Relaxed surfaces of ZnSiGa2As4 (P-42m)

Miller indices refer to the conventional cell with roughly a = 5.6 Å, c = 5.6 Å. A slab's termination, or an adsorbate's site, needn't be the most stable one. Unless it was free, the lattice is the bulk crystal's, which may come from another functional.

A (110) slab (12 As, 6 Ga, 3 Si and 3 Zn atoms), relaxed in r2SCAN+rVV10 with the first 8 atoms held:
24
Lattice="5.559 0 0 0 7.9304 0 0 0 23.8672" pbc="T T F"
Zn 0 0 10.935
As 4.211 1.997 10.935
Si 0 3.965 10.935
As 4.211 5.934 10.935
As 1.348 0 12.932
Ga 2.779 1.983 12.918
As 1.348 3.965 12.904
Ga 2.779 5.948 12.918
As 4.054 1.879 6.748
As 4.054 6.051 6.748
Zn 5.141 3.965 7.341
Si 5.176 0 7.477
Ga 2.819 2.011 8.896
Ga 2.819 5.92 8.896
As 1.41 0 8.951
As 1.346 3.965 8.958
Si 5.533 0 14.9
As 4.246 1.994 14.894
As 4.246 5.936 14.894
Zn 0.147 3.965 15.061
Ga 2.402 1.989 16.453
Ga 2.402 5.941 16.453
As 1.08 0 16.991
As 1.332 3.965 17.238

A (001) slab (12 As, 6 Ga, 3 Si and 3 Zn atoms), relaxed in r2SCAN+rVV10:
24
Lattice="5.6076 0 0 0 5.6076 0 0 0 30.6169" pbc="T T F"
Ga 0 2.804 8.163
As 3.874 1.313 8.264
As 1.734 4.295 8.264
Zn 0 0 9.587
Si 2.804 2.804 9.818
As 1.373 1.383 11.097
As 4.235 4.225 11.097
Ga 2.804 0 12.522
Ga 0 2.804 12.536
As 4.186 1.416 13.958
As 1.422 4.191 13.958
Zn 0 0 15.308
Si 2.804 2.804 15.308
As 1.416 1.422 16.659
As 4.191 4.186 16.659
Ga 2.804 0 18.081
Ga 0 2.804 18.095
As 4.225 1.373 19.519
As 1.383 4.235 19.519
Si 2.804 2.804 20.798
Zn 0 0 21.03
As 1.313 1.734 22.353
As 4.295 3.874 22.353
Ga 2.804 0 22.454

A (101) slab (12 As, 6 Ga, 3 Si and 3 Zn atoms), relaxed in r2SCAN+rVV10 with the first 8 atoms held:
24
Lattice="5.6076 0 0 0 7.896 0 0 0 23.8683" pbc="T T F"
Si 2.804 1.922 10.94
As 1.412 3.86 10.918
Ga 2.804 5.87 10.94
As 1.412 7.881 10.962
As 4.196 1.883 12.878
Ga 0 3.879 12.914
Zn 0 7.827 12.914
As 4.196 5.875 12.95
As 1.358 4.004 6.651
As 1.27 7.779 6.745
Ga 2.414 1.948 7.413
Si 2.439 5.876 7.477
Zn 0.115 3.896 8.853
As 4.244 5.844 8.931
Ga 0.013 7.876 8.934
As 4.21 1.979 8.999
As 1.455 7.788 14.845
As 1.422 3.894 14.913
Si 2.809 5.829 14.919
Ga 2.882 1.904 15
Ga 5.203 7.801 16.386
Zn 5.206 3.886 16.461
As 3.902 5.849 16.974
As 4.083 1.879 17.101

A (100) slab (24 As, 12 Ga, 6 Si and 6 Zn atoms), relaxed in r2SCAN+rVV10 with the first 20 atoms held:
48
Lattice="7.896 0 0 0.0688 7.8957 0 0 0 30.7628" pbc="T T F"
Zn 0 0 12.578
Ga 3.948 0 12.578
Ga 0.034 3.948 12.578
Zn 3.982 3.948 12.578
As 0.053 1.952 13.99
As 3.929 1.996 13.99
As 4.036 5.9 13.99
As 7.911 5.944 13.99
Si 1.991 1.974 15.381
Ga 5.939 1.974 15.381
Ga 2.026 5.922 15.381
Si 5.974 5.922 15.381
As 1.952 0.036 16.773
As 2.03 3.911 16.773
As 5.935 3.984 16.773
As 6.013 7.859 16.773
Zn 0 0 18.185
Ga 3.948 0 18.185
Ga 0.034 3.948 18.185
Zn 3.982 3.948 18.185
Zn 0 0 8.055
As 0.171 2.278 8.241
As 7.794 5.618 8.241
Ga 3.948 0 8.295
As 3.847 2.292 8.3
As 4.118 5.603 8.3
Ga 6.027 2.03 9.679
Ga 1.938 5.866 9.679
Si 1.943 2.024 9.807
Si 6.021 5.872 9.807
As 1.959 0.019 11.134
As 6.006 7.877 11.134
As 2.027 3.947 11.2
As 5.938 3.949 11.2
As 7.86 1.977 19.504
As 0.105 5.918 19.504
As 3.893 1.953 19.702
As 4.072 5.943 19.702
Si 1.808 1.895 20.951
Si 6.157 6 20.951
Ga 5.999 1.896 21.067
Ga 1.966 6 21.067
As 1.746 3.84 22.372
As 6.218 4.056 22.372
As 1.266 0.077 22.473
As 6.698 7.818 22.473
Zn 3.982 3.948 22.794
Ga 0.034 3.948 24.413

A (110) slab (24 As, 12 Ga, 6 Si and 6 Zn atoms), relaxed in r2SCAN+rVV10:
48
Lattice="7.9304 0 0 0 11.1179 0 0 0 25.864" pbc="T T F"
As 0 9.695 6.662
As 3.965 10.047 6.875
Ga 2.016 8.77 7.447
Ga 5.914 8.77 7.447
Zn 0 0.055 8.727
As 2.035 1.432 8.695
As 5.895 1.432 8.695
As 2.028 6.822 8.94
As 5.902 6.822 8.94
Si 3.965 0.115 8.966
Zn 0 5.667 9.416
Si 3.965 5.695 9.494
Ga 1.931 2.539 10.811
Ga 6 2.539 10.811
As 0 9.774 10.821
As 3.965 9.687 10.892
As 3.965 3.979 10.979
Ga 1.948 8.317 11.039
Ga 5.982 8.317 11.039
As 0 4.022 11.078
As 1.954 1.239 12.912
As 5.976 1.239 12.912
Si 0 10.994 12.865
Zn 3.965 11.019 12.902
Si 0 5.435 12.999
Zn 3.965 5.46 12.962
As 1.954 6.798 12.952
As 5.976 6.798 12.952
Ga 1.948 2.758 14.825
Ga 5.982 2.758 14.825
As 0 9.581 14.787
As 3.965 9.537 14.885
As 3.965 4.128 14.972
As 0 4.215 15.044
Ga 1.931 8.098 15.053
Ga 6 8.098 15.053
Zn 0 0.108 16.448
Si 3.965 0.136 16.37
As 2.028 1.263 16.924
As 5.902 1.263 16.924
Si 3.965 5.673 16.898
Zn 0 5.614 17.137
As 2.035 6.991 17.169
As 5.895 6.991 17.169
Ga 2.016 3.211 18.417
Ga 5.914 3.211 18.417
As 3.965 4.488 18.989
As 0 4.136 19.202

A (101) slab (24 As, 12 Ga, 6 Si and 6 Zn atoms), relaxed in r2SCAN+rVV10:
48
Lattice="7.896 0 0 0 11.2152 0 0 0 25.8281" pbc="T T F"
As 3.997 9.795 6.666
As 7.765 9.937 6.769
Ga 1.923 8.853 7.45
Si 5.886 8.792 7.485
As 5.851 1.43 8.67
As 1.945 1.536 8.738
Zn 3.898 0.053 8.844
As 5.857 6.935 8.923
Ga 7.843 0.144 8.959
As 1.957 7.058 9.076
Zn 3.871 5.7 9.361
Ga 7.885 5.761 9.426
Ga 5.843 2.523 10.762
Si 1.947 2.595 10.81
As 3.844 9.779 10.833
As 7.881 9.756 10.909
As 3.876 3.999 10.971
As 7.864 3.968 10.976
Ga 5.85 8.39 11.049
Si 1.925 8.394 11.087
As 1.889 1.306 12.845
As 5.882 1.307 12.902
Ga 3.869 5.504 12.943
Zn 7.825 5.487 12.906
As 1.877 6.915 12.926
Ga 3.889 11.111 12.886
Zn 7.829 11.094 12.922
As 5.869 6.914 12.983
Si 5.833 2.786 14.741
Ga 1.908 2.782 14.779
As 7.774 4.148 14.919
As 3.883 9.607 14.857
As 7.791 9.576 14.852
As 3.915 4.171 14.995
Si 5.812 8.203 15.019
Ga 1.915 8.13 15.066
Ga 7.769 0.153 16.402
Zn 3.887 0.092 16.467
As 5.802 1.45 16.752
As 1.901 1.328 16.905
Ga 7.812 5.751 16.869
Zn 3.861 5.661 16.984
As 5.813 7.143 17.09
As 1.908 7.037 17.158
Si 1.873 3.184 18.343
Ga 5.836 3.245 18.378
As 7.889 4.329 19.059
As 3.761 4.187 19.162
